Relaxed structures: Fm-3m YSe(100) on Pnma PtSi(011)

7 cells of YSe(100) on 3 of PtSi(011), with [013] along [11-1]; the film is strained by +3.1% and −1.7% in the plane and +0.1% along its normal. The learned potential PET-MAD placed the film on the substrate, for up to three pairs of terminations. DFT then relaxed up to 6 Å on each side of the interface, with the rest of the substrate held and the rest of the film rigid, and the same atoms of each slab alone.

The interface (48 Pt, 35 Se, 48 Si and 35 Y atoms), relaxed in r2SCAN+rVV10:
166
Lattice="5.6106 6.9418 0 -11.2212 6.9418 0 0 0 38.4" pbc="T T F"
Si -0.97 3.049 6.535
Si -7.446 6.523 6.539
Si -1.835 6.523 6.539
Si 3.776 6.523 6.539
Si -6.581 9.991 6.535
Si -0.97 9.991 6.535
Pt -8.42 8.592 7.348
Pt -2.809 8.592 7.348
Pt 2.801 8.592 7.348
Pt -5.614 5.12 7.351
Pt -0.003 5.12 7.351
Pt -5.614 12.062 7.351
Pt -0.045 1.035 7.586
Pt -2.765 4.506 7.582
Pt 2.845 4.506 7.582
Pt -5.656 7.977 7.586
Pt -0.045 7.977 7.586
Pt -2.765 11.448 7.582
Si -4.596 3.086 8.312
Si 1.015 3.086 8.312
Si -9.436 6.558 8.317
Si -3.825 6.558 8.317
Si 1.786 6.558 8.317
Si -4.596 10.027 8.312
Si -1.773 1.318 9.464
Si -6.643 4.788 9.467
Si -1.032 4.788 9.467
Si -7.383 8.26 9.464
Si -1.773 8.26 9.464
Si -6.643 11.73 9.467
Pt -2.805 3.368 10.334
Pt -5.612 6.839 10.337
Pt -0.002 6.839 10.337
Pt -8.416 10.31 10.334
Pt -2.805 10.31 10.334
Pt -5.612 13.781 10.337
Pt 0.022 2.785 10.598
Pt -8.439 6.256 10.596
Pt -2.829 6.256 10.596
Pt 2.782 6.256 10.596
Pt -5.589 9.727 10.598
Pt 0.022 9.727 10.598
Si -4.616 4.842 11.472
Si 0.995 4.842 11.472
Si -9.411 8.313 11.472
Si -3.8 8.313 11.472
Si 1.81 8.313 11.472
Si -4.616 11.784 11.472
Si -1.781 3.118 12.529
Si -6.607 6.592 12.532
Si -0.993 6.599 12.544
Si 4.588 6.583 12.54
Si -7.404 10.068 12.535
Si -1.775 10.058 12.528
Pt -2.779 12.116 13.341
Pt -0.002 1.705 13.376
Pt -2.783 5.182 13.361
Pt 2.817 5.165 13.409
Pt -5.625 8.657 13.401
Pt -0.007 8.668 13.427
Pt -2.799 8.073 13.634
Pt -5.6 4.605 13.716
Pt 0.011 4.595 13.671
Pt -8.398 8.077 13.652
Pt 2.811 8.061 13.674
Pt -5.607 11.534 13.684
Si -3.832 3.188 14.511
Si -10.163 6.648 14.476
Si -4.569 6.666 14.514
Si -3.825 10.126 14.528
Si 1.767 3.16 14.58
Si 1.046 6.649 14.551
Si -7.379 4.853 15.645
Si -1.75 4.887 15.646
Si -1.026 1.383 15.66
Si 3.687 4.798 15.721
Si -6.656 8.348 15.674
Si -0.883 8.425 15.73
Pt -8.469 6.9 16.341
Pt -2.767 6.98 16.346
Pt 0.017 3.452 16.425
Pt -5.664 10.4 16.445
Pt 2.763 6.901 16.472
Pt -2.768 2.851 16.595
Pt -5.641 6.337 16.641
Pt -5.687 13.188 16.565
Pt -5.531 3.542 16.656
Pt -0.004 6.364 16.674
Pt -2.693 9.784 16.661
Pt -8.473 9.72 16.827
Si -4.54 8.432 17.384
Si -3.876 11.828 17.443
Si 0.915 1.304 17.485
Si -3.677 5.024 17.471
Si 1.727 4.879 17.577
Si 1.089 8.431 17.592
Y -7.296 4.598 19.119
Y -6.653 8.784 19.122
Y -2.712 7.528 19.343
Y 0.825 2.972 19.635
Y -5.516 12.772 19.625
Y -3.508 3.504 19.764
Y 1.467 6.67 19.779
Se -1.646 1.253 20.308
Se -1.047 5.183 20.309
Se -4.17 10.134 20.34
Se 3.353 4.256 20.411
Se -5.073 6.128 20.369
Se -8.753 7.214 20.368
Se -0.443 9.122 20.408
Se 0.696 2.727 23.044
Se -3.364 3.669 23.048
Se 1.469 6.673 23.03
Y -1.717 1.229 23.126
Y -0.952 5.172 23.126
Y -4.961 6.155 23.134
Y -8.92 7.187 23.14
Se -2.567 7.635 23.125
Y -4.138 10.138 23.106
Se -5.706 12.648 23.095
Y 3.113 4.207 23.168
Se -7.362 4.686 23.153
Se -6.525 8.657 23.157
Y -0.173 9.135 23.163
Se -1.734 1.218 26.023
Y 0.67 2.706 26.023
Y -3.337 3.697 26.023
Se 3.075 4.193 26.023
Y -7.345 4.689 26.023
Se -0.933 5.185 26.023
Se -4.941 6.177 26.023
Y 1.472 6.673 26.023
Se -8.948 7.168 26.023
Y -2.536 7.664 26.023
Y -6.544 8.656 26.023
Se -0.131 9.152 26.023
Se -4.139 10.143 26.023
Y -5.742 12.623 26.023
Se 0.669 2.702 28.813
Se -3.339 3.694 28.813
Se -7.347 4.686 28.813
Se 1.47 6.669 28.813
Se -2.538 7.661 28.813
Se -6.545 8.652 28.813
Se -5.744 12.619 28.813
Y -1.736 1.214 28.951
Y 3.074 4.189 28.951
Y -0.934 5.181 28.951
Y -4.942 6.173 28.951
Y -8.949 7.165 28.951
Y -0.132 9.148 28.951
Y -4.14 10.139 28.951
Y 0.67 2.704 31.53
Y -3.338 3.696 31.53
Y -7.346 4.687 31.53
Y 1.471 6.671 31.53
Y -2.537 7.662 31.53
Y -6.544 8.654 31.53
Y -5.742 12.621 31.53
Se -1.735 1.216 31.921
Se 3.075 4.191 31.921
Se -0.933 5.183 31.921
Se -4.941 6.175 31.921
Se -8.948 7.166 31.921
Se -0.132 9.15 31.921
Se -4.139 10.141 31.921

The strained slab of Fm-3m YSe(100) alone (35 Se and 35 Y atoms), relaxed in r2SCAN+rVV10:
70
Lattice="5.6106 6.9418 0 -11.2212 6.9418 0 0 0 25.6" pbc="T T F"
Se -1.732 1.191 6.792
Se 3.077 4.166 6.792
Se -0.931 5.158 6.792
Se -4.938 6.149 6.792
Se -8.946 7.141 6.792
Se -0.129 9.124 6.792
Se -4.137 10.116 6.792
Y 0.672 2.679 7.275
Y -3.335 3.67 7.274
Y -7.343 4.662 7.275
Y 1.474 6.645 7.275
Y -2.534 7.637 7.274
Y -6.541 8.628 7.275
Y -5.74 12.595 7.274
Y -1.732 1.191 9.762
Y 3.077 4.166 9.762
Y -0.93 5.157 9.762
Y -4.938 6.149 9.762
Y -8.945 7.14 9.762
Y -0.129 9.124 9.762
Y -4.136 10.115 9.762
Se 0.673 2.677 10.017
Se -3.335 3.67 10.017
Se -7.342 4.661 10.017
Se 1.474 6.645 10.017
Se -2.533 7.636 10.017
Se -6.541 8.629 10.017
Se -5.739 12.595 10.017
Se -1.731 1.192 12.807
Y 0.674 2.679 12.807
Y -3.334 3.671 12.807
Se 3.078 4.167 12.807
Y -7.342 4.663 12.807
Se -0.929 5.159 12.807
Se -4.937 6.15 12.807
Y 1.475 6.646 12.807
Se -8.945 7.142 12.807
Y -2.532 7.638 12.807
Y -6.54 8.629 12.807
Se -0.128 9.125 12.807
Se -4.135 10.117 12.807
Y -5.738 12.596 12.807
Se 0.672 2.676 15.597
Se -3.335 3.667 15.597
Se -7.343 4.659 15.597
Se 1.474 6.643 15.597
Se -2.534 7.634 15.597
Se -6.542 8.626 15.597
Se -5.74 12.593 15.597
Y -1.732 1.188 15.735
Y 3.077 4.163 15.735
Y -0.93 5.155 15.735
Y -4.938 6.146 15.735
Y -8.945 7.138 15.735
Y -0.129 9.121 15.735
Y -4.136 10.113 15.735
Y 0.673 2.677 18.314
Y -3.334 3.669 18.314
Y -7.342 4.661 18.314
Y 1.475 6.644 18.314
Y -2.533 7.636 18.314
Y -6.54 8.628 18.314
Y -5.739 12.594 18.314
Se -1.731 1.19 18.704
Se 3.078 4.165 18.704
Se -0.929 5.156 18.704
Se -4.937 6.148 18.704
Se -8.945 7.14 18.704
Se -0.128 9.123 18.704
Se -4.136 10.115 18.704
